Relaxed point defects in Cu4Se4NaK3 (Pmm2)

Each is one defect in a periodic cell, named by the atoms that it adds and removes. Nearby atoms may have rearranged, and its site needn't be the most stable one. Unless it was free, the lattice is the bulk crystal's, which may come from another functional.

Se in place of one K atom (Cu16K11Na4Se17, charge +1), loosely relaxed in r2SCAN:
48
Lattice="0 -11.9136 0 6.4787 -5.9568 -8.3405 6.4787 -5.9568 8.3405" pbc="T T T"
Se 6.537 -6.104 -7.201
Se 6.506 -11.878 -6.601
K 6.455 -15.042 -5.468
K 6.492 -8.82 -5.307
Cu 9.6 -19.018 -4.126
Cu 3.257 -13.565 -4.145
Cu 3.254 -4.399 -4.13
Cu 9.533 -16.327 -3.956
Cu 3.247 -10.513 -4.009
Cu 3.267 -7.222 -4.015
Cu 9.849 -13.786 -3.836
Na 6.168 -11.845 -2.865
Na 6.1 -5.958 -2.651
Se 10.32 -11.91 -2.574
Se 3.228 -12.102 -2.413
Se 8.994 -17.878 -2.281
Se 3.295 -5.747 -2.303
Se 6.844 -14.73 -1.968
Se 9.572 -15.175 -1.899
Se 6.559 -9.01 -1.9
K 3.291 -8.891 -1.089
K 9.794 -20.9 -1.047
K 3.115 -2.965 -0.785
Cu 12.703 -13.753 -0.322
Cu 6.579 -16.147 -0.208
Cu 6.609 -13.376 -0.17
Cu 6.563 -7.52 -0.189
Cu 12.777 -16.523 -0.085
Cu 6.552 -10.439 -0.145
K 9.738 -12.189 0.921
K 9.738 -17.622 1.123
K 3.292 -11.866 1.086
Se 6.471 -17.777 1.35
Se 6.504 -11.933 1.549
K 3.249 -5.971 1.473
Se 9.705 -8.993 2.405
Se 3.228 -9.032 2.502
Se 3.249 -14.701 2.66
Se 9.727 -14.826 2.802
K 6.47 -8.866 2.928
K 6.485 -14.911 3.066
Cu 3.409 -4.356 4.268
Na 6.954 -11.956 5.529
Na 6.763 -17.842 5.671
Se 5.9 -9.34 6.393
Se 6.512 -14.652 6.489
Cu 6.488 -16.246 8.087
Cu 6.503 -13.271 8.287

Se in place of one K atom (Cu16K11Na4Se17, charge -1), loosely relaxed in r2SCAN:
48
Lattice="0 -11.9136 0 6.4787 -5.9568 -8.3405 6.4787 -5.9568 8.3405" pbc="T T T"
Se 6.443 -11.917 -6.818
Se 6.975 -17.882 -6.744
K 6.488 -14.866 -5.229
K 6.479 -8.967 -5.226
Cu 9.69 -13.127 -4.041
Cu 9.686 -10.658 -4.044
Se 3.249 -11.916 -2.794
Se 9.711 -17.871 -2.75
Na 6.57 -17.873 -2.601
Na 6.56 -11.913 -2.64
Se 3.238 -5.953 -2.494
Se 9.676 -11.891 -2.142
Se 6.421 -14.84 -1.808
Se 6.427 -8.982 -1.812
K 9.702 -20.697 -1.352
K 9.697 -15.029 -1.417
K 3.226 -14.504 -0.813
K 3.237 -9.327 -0.801
Cu 6.481 -16.256 -0.046
Cu 6.417 -13.432 -0.031
Cu 0.114 -10.408 -0.03
Cu 6.421 -10.384 -0.033
Cu 6.483 -7.571 -0.046
Cu 0.104 -1.525 -0.031
K 3.24 -5.974 0.924
K 9.954 -11.918 1.04
K 9.717 -17.86 1.098
Se 3.421 -11.919 1.368
Se 6.512 -17.871 1.529
Se 6.054 -11.905 1.597
Se 9.676 -14.759 2.323
Se 9.689 -9.067 2.316
Se 3.226 -8.613 2.628
Se 3.213 -3.314 2.576
K 6.429 -14.944 3.123
K 6.443 -8.886 3.126
Cu 3.245 -13.196 3.646
Cu 3.243 -10.738 3.554
Cu 9.712 -19.509 4.019
Cu 9.706 -16.231 4.026
Cu 9.693 -13.372 4.127
Cu 9.698 -10.452 4.122
Na 6.385 -11.923 5.749
Na 6.37 -5.96 5.708
Se 6.505 -14.957 6.535
Se 6.495 -8.882 6.529
Cu 6.464 -13.537 8.295
Cu 6.458 -10.298 8.293

Se in place of one Na atom (Cu16K12Na3Se17, charge +1), loosely relaxed in r2SCAN:
48
Lattice="0 -11.9136 0 6.4787 -5.9568 -8.3405 6.4787 -5.9568 8.3405" pbc="T T T"
Se 6.479 -5.957 -7.179
Se 6.479 -11.914 -6.709
K 6.472 -15.084 -5.344
K 6.483 -8.743 -5.344
Cu 9.585 -19.241 -4.075
Cu 9.582 -16.498 -4.073
Cu 3.274 -13.506 -4.094
Cu 9.677 -13.501 -4.092
Cu 3.284 -10.329 -4.089
Cu 9.685 -10.32 -4.096
Cu 3.376 -7.33 -4.07
Cu 3.374 -4.585 -4.074
Na 6.485 -11.914 -2.607
Se 3.312 -11.919 -2.488
Se 9.653 -11.908 -2.493
Se 6.485 -17.869 -2.262
Se 9.27 -17.872 -2.295
Se 3.686 -5.955 -2.294
Se 6.495 -15.013 -2.011
Se 6.454 -8.814 -2.012
K 9.761 -14.86 -1.032
K 3.188 -8.964 -1.033
K 9.742 -8.967 -1.036
K 3.207 -2.95 -1.036
Cu 6.483 -16.502 -0.224
Cu 6.47 -7.325 -0.225
Cu 6.477 -13.744 -0.133
Cu 6.481 -10.083 -0.135
K 3.239 -11.91 1.074
K 9.72 -11.917 1.078
Se 6.48 -11.913 1.217
K 3.233 -5.956 1.349
K 9.724 -17.871 1.351
Se 6.478 -5.956 1.639
Se 3.265 -14.764 2.567
Se 9.703 -14.771 2.576
Se 3.252 -9.058 2.572
Se 9.691 -9.061 2.569
K 6.485 -14.872 3.006
K 6.472 -8.954 3.005
Na 6.504 -11.913 5.511
Na 6.48 -5.957 5.66
Se 6.466 -14.661 6.362
Se 6.481 -9.166 6.362
Cu 6.472 -16.138 8.07
Cu 6.48 -7.69 8.071
Cu 6.472 -13.322 8.204
Cu 6.479 -10.504 8.204

Se in place of one Na atom (Cu16K12Na3Se17, charge -1), relaxed in r2SCAN:
48
Lattice="0 -11.9136 0 6.4787 -5.9568 -8.3405 6.4787 -5.9568 8.3405" pbc="T T T"
Se 6.482 -11.914 -6.938
Se 6.484 -17.87 -6.656
K 6.469 -15.017 -5.108
K 6.49 -8.809 -5.108
Cu 9.631 -13.369 -4.281
Cu 3.327 -10.456 -4.279
Se 10.207 -17.868 -2.654
Se 2.746 -5.96 -2.652
Se 3.469 -11.92 -2.558
Se 9.485 -11.907 -2.559
Na 6.478 -11.914 -2.324
Se 6.474 -5.96 -1.837
Se 6.502 -15.043 -1.727
Se 6.45 -8.785 -1.729
K 9.705 -20.782 -1.248
K 9.743 -14.947 -1.243
K 3.209 -8.881 -1.24
K 3.246 -3.043 -1.245
Cu 6.481 -16.552 0.111
Cu 6.475 -13.736 0.101
Cu 6.483 -10.088 0.101
Cu 6.477 -7.278 0.113
K 9.661 -17.869 1.001
K 3.218 -11.91 1.028
K 9.749 -11.917 1.025
K 3.301 -5.958 0.997
Se 6.483 -11.913 1.45
Se 6.481 -5.958 2.06
Se 9.733 -20.833 2.361
Se 9.758 -14.913 2.366
Se 3.202 -8.912 2.364
Se 3.227 -2.996 2.358
K 6.491 -14.777 3.18
K 6.467 -9.05 3.182
Cu 3.406 -13.402 4.032
Cu 9.571 -13.404 4.036
Cu 3.387 -10.422 4.035
Cu 9.551 -10.427 4.033
Cu 9.788 -19.334 4.057
Cu 3.171 -4.494 4.056
Na 6.479 -5.956 5.429
Na 6.474 -11.913 5.798
Se 6.459 -15.073 6.503
Se 6.49 -8.753 6.504
Cu 6.473 -16.481 8.259
Cu 6.47 -13.621 8.258
Cu 6.485 -10.205 8.259
Cu 6.486 -7.345 8.26

Se in place of one Na atom (Cu16K12Na3Se17, charge -2, atomic moments summing to 0.8 μB), relaxed in r2SCAN:
48
Lattice="0 -11.9136 0 6.4787 -5.9568 -8.3405 6.4787 -5.9568 8.3405" pbc="T T T"
Se 6.534 -17.869 -6.875
Se 6.485 -11.909 -6.735
K 6.423 -15.258 -4.883
K 6.513 -8.592 -4.906
Cu 9.693 -13.41 -4.165
Cu 3.251 -10.412 -4.174
Se 6.561 -17.894 -2.981
Na 6.504 -11.915 -2.736
Se 3.065 -11.91 -2.501
Se 9.852 -11.911 -2.488
Se 10.331 -17.831 -2.416
Se 2.73 -5.99 -2.415
Se 6.559 -14.436 -1.501
Se 6.292 -9.403 -1.499
K 3.333 -14.945 -1.168
K 9.523 -8.848 -1.189
K 9.786 -14.915 -1.116
K 3.081 -8.924 -1.107
Cu 6.537 -16.7 -0.974
Cu 6.427 -7.145 -0.962
Cu 12.904 -22.181 -0.051
Cu 0.064 -1.644 -0.055
Cu 6.539 -13.159 0.322
Cu 6.453 -10.672 0.322
K 9.755 -17.876 1.107
K 3.316 -11.912 1.137
K 9.753 -11.907 1.122
K 3.212 -5.95 1.11
Se 6.478 -5.958 1.102
Se 6.544 -11.913 2.222
Se 9.824 -14.864 2.49
Se 3.227 -14.843 2.523
Se 3.115 -8.965 2.507
Se 9.722 -8.976 2.511
K 6.525 -15.172 2.958
K 6.417 -8.656 2.959
Cu 9.641 -19.353 4.155
Cu 9.592 -13.365 4.195
Cu 3.467 -13.304 4.199
Cu 3.365 -10.465 4.211
Cu 9.488 -10.515 4.182
Cu 3.306 -4.467 4.166
Na 6.528 -11.918 5.275
Na 6.461 -5.955 5.904
Se 6.321 -14.884 6.49
Se 6.554 -8.94 6.484
Cu 6.417 -13.422 8.248
Cu 6.506 -10.399 8.246

Se in place of one Cu atom (Cu15K12Na4Se17, charge +1), relaxed in r2SCAN:
48
Lattice="0 -11.9136 0 6.4787 -5.9568 -8.3405 6.4787 -5.9568 8.3405" pbc="T T T"
Se 6.403 -17.783 -6.853
Se 6.63 -11.971 -6.771
K 6.166 -14.862 -5.259
K 6.433 -8.927 -5.32
Cu 9.585 -13.197 -4.158
Se 9.004 -16.406 -3.622
Se 10.553 -18.125 -2.957
Na 6.228 -5.94 -2.798
Na 6.613 -11.858 -2.603
Se 3.417 -11.922 -2.548
Se 3.36 -5.932 -2.523
Se 9.737 -11.793 -2.421
Se 6.442 -8.785 -1.905
Se 6.51 -15.008 -1.795
K 3.17 -8.99 -1.257
K 3.288 -14.849 -1.129
K 9.63 -8.869 -1.081
K 9.819 -14.748 -0.989
Cu 6.56 -16.462 -0.062
Cu 6.472 -13.51 -0.109
Cu 6.422 -10.199 -0.126
Cu 6.528 -7.44 -0.082
Cu 0.091 -4.452 -0.064
K 3.382 -6.121 0.982
K 9.851 -17.861 1.14
K 9.642 -11.866 1.104
K 3.155 -11.93 1.357
Se 6.392 -11.851 1.413
Se 6.59 -17.926 1.66
Se 3.128 -3.206 2.234
Se 9.67 -14.869 2.434
Se 9.44 -8.932 2.429
Se 2.992 -9.002 2.793
K 6.442 -14.869 2.989
K 6.268 -9.008 3.158
Cu 3.496 -13.851 4.038
Cu 9.592 -19.366 4.127
Cu 9.74 -16.395 4.101
Cu 9.748 -13.37 4.114
Cu 9.621 -10.391 4.138
Cu 3.196 -4.544 4.068
Na 6.775 -17.85 5.684
Na 6.988 -11.866 5.667
Se 6.389 -14.813 6.414
Se 6.526 -8.954 6.535
Cu 6.403 -16.2 8.216
Cu 6.496 -13.459 8.226
Cu 6.492 -7.478 8.25

Na in place of one Se atom (Cu16K12Na5Se15, charge -1), relaxed in r2SCAN:
48
Lattice="0 -11.9136 0 6.4787 -5.9568 -8.3405 6.4787 -5.9568 8.3405" pbc="T T T"
Se 6.518 -11.926 -6.951
Na 6.69 -17.791 -5.941
K 6.433 -9.294 -5.073
K 6.553 -14.458 -4.984
Cu 9.035 -19.028 -4.464
Cu 9.129 -16.666 -4.461
Cu 3.418 -13.462 -4.334
Se 3.609 -11.911 -2.703
Se 10.075 -17.859 -2.551
Na 7.082 -17.857 -2.536
Se 9.344 -11.947 -2.51
Se 3.026 -5.976 -2.546
Na 6.457 -11.885 -2.237
Se 6.423 -15.104 -1.61
Se 6.5 -8.721 -1.634
K 9.802 -20.802 -1.426
K 9.739 -14.96 -1.332
K 3.238 -8.958 -1.208
K 3.162 -2.968 -1.237
Cu 6.561 -13.633 0.093
Cu 6.581 -10.166 0.097
Cu 6.494 -16.462 0.202
Cu 6.514 -7.378 0.192
K 9.823 -11.917 0.846
K 3.37 -11.941 0.949
K 9.753 -17.903 0.973
K 3.311 -5.95 0.976
Se 6.607 -11.901 1.543
Se 6.561 -17.883 1.966
Se 9.899 -20.956 2.345
Se 9.731 -14.821 2.319
Se 3.214 -8.931 2.456
Se 3.138 -2.99 2.507
K 6.391 -14.743 3.196
K 6.492 -9.082 3.224
Cu 9.803 -16.332 4.004
Cu 9.712 -13.326 4.021
Cu 9.823 -10.554 4.029
Cu 3.221 -7.293 4
Cu 3.172 -4.674 3.999
Na 5.853 -5.952 5.406
Na 6.508 -11.926 5.803
Se 6.551 -15.005 6.457
Se 6.471 -8.79 6.509
Cu 6.461 -16.695 8.031
Cu 6.446 -7.067 8.055
Cu 6.466 -13.613 8.233
Cu 6.426 -10.256 8.221

Na in place of one Se atom (Cu16K12Na5Se15, charge -3), loosely relaxed in r2SCAN:
48
Lattice="0 -11.9136 0 6.4787 -5.9568 -8.3405 6.4787 -5.9568 8.3405" pbc="T T T"
Se 6.351 -11.911 -6.708
Na 6.402 -5.937 -5.966
K 6.338 -14.6 -5.068
K 6.4 -9.184 -5.136
Cu 9.014 -19.067 -4.384
Cu 8.923 -16.721 -4.405
Cu 3.797 -7.111 -4.425
Cu 3.72 -4.74 -4.388
Cu 9.636 -10.589 -4.254
Cu 9.615 -13.168 -4.246
Na 6.368 -5.958 -2.746
Se 10.113 -17.869 -2.573
Na 6.673 -11.888 -2.468
Se 3.787 -11.961 -2.359
Se 9.537 -11.877 -2.376
Se 3.168 -5.949 -2.403
Se 6.527 -14.96 -1.664
Se 6.643 -8.873 -1.709
K 9.803 -14.964 -1.383
K 9.921 -20.76 -1.301
K 3.363 -8.905 -1.313
K 3.241 -3.027 -1.182
Cu 6.435 -16.488 -0.002
Cu 6.42 -13.47 0.04
Cu 6.494 -10.305 0.045
Cu 6.469 -7.39 -0.01
K 9.616 -17.856 1.008
K 3.161 -11.889 1.008
K 9.608 -11.924 0.965
K 3.12 -5.979 1.047
Se 6.386 -11.891 1.662
Se 6.361 -5.987 1.752
Se 3.115 -2.991 2.538
Se 3.03 -8.901 2.602
Se 9.608 -8.921 2.595
Se 9.676 -14.926 2.657
K 6.372 -14.863 3.204
K 6.289 -8.975 3.219
Cu 9.678 -19.155 4.106
Cu 9.695 -16.671 4.101
Na 7.266 -17.894 5.484
Na 6.644 -11.915 5.597
Se 6.659 -14.89 6.579
Se 6.534 -8.94 6.562
Cu 6.445 -16.735 7.977
Cu 6.385 -7.103 7.982
Cu 6.508 -13.295 8.188
Cu 6.438 -10.536 8.175

Cu in place of one Se atom (Cu17K12Na4Se15, charge -3), relaxed in r2SCAN:
48
Lattice="0 -11.9136 0 6.4787 -5.9568 -8.3405 6.4787 -5.9568 8.3405" pbc="T T T"
Se 6.528 -11.919 -6.722
Se 6.484 -5.961 -6.496
K 6.511 -14.817 -5.271
K 6.464 -9.031 -5.24
Cu 9.321 -19.047 -4.22
Cu 9.358 -16.732 -4.205
Cu 3.3 -13.425 -4.17
Cu 3.256 -10.385 -4.174
Na 5.935 -5.938 -3.173
Na 6.991 -11.932 -2.695
Se 3.334 -11.904 -2.512
Se 10.091 -11.89 -2.354
Se 3.055 -5.956 -2.412
Cu 8.602 -17.88 -2.25
Se 6.529 -14.669 -1.672
Se 6.618 -9.191 -1.696
K 9.892 -20.716 -1.309
K 9.811 -14.989 -1.311
K 3.297 -14.896 -1.058
K 3.414 -8.922 -1.06
Cu 7.098 -7.135 -0.667
Cu 7.096 -16.72 -0.646
Cu 0.069 -10.634 -0.054
Cu 6.458 -13.182 0.02
Cu 6.502 -10.65 0.017
K 9.742 -11.908 1.06
K 3.258 -5.965 1.141
K 9.737 -17.869 1.212
K 3.264 -11.904 1.18
Se 6.453 -5.991 1.436
Se 6.517 -11.912 1.923
Se 9.716 -14.836 2.483
Se 9.761 -8.985 2.496
Se 3.18 -2.97 2.637
Se 3.255 -8.957 2.702
K 6.451 -15.042 2.96
K 6.504 -8.806 3.011
Cu 9.629 -13.329 4.169
Cu 9.654 -10.502 4.169
Cu 3.306 -7.258 4.179
Cu 3.263 -4.615 4.176
Na 5.407 -11.899 5.382
Na 6.738 -17.869 5.632
Se 6.667 -15.016 6.649
Se 6.547 -8.818 6.65
Cu 6.4 -13.166 7.994
Cu 6.371 -10.678 7.993
Cu 6.499 -7.243 8.287
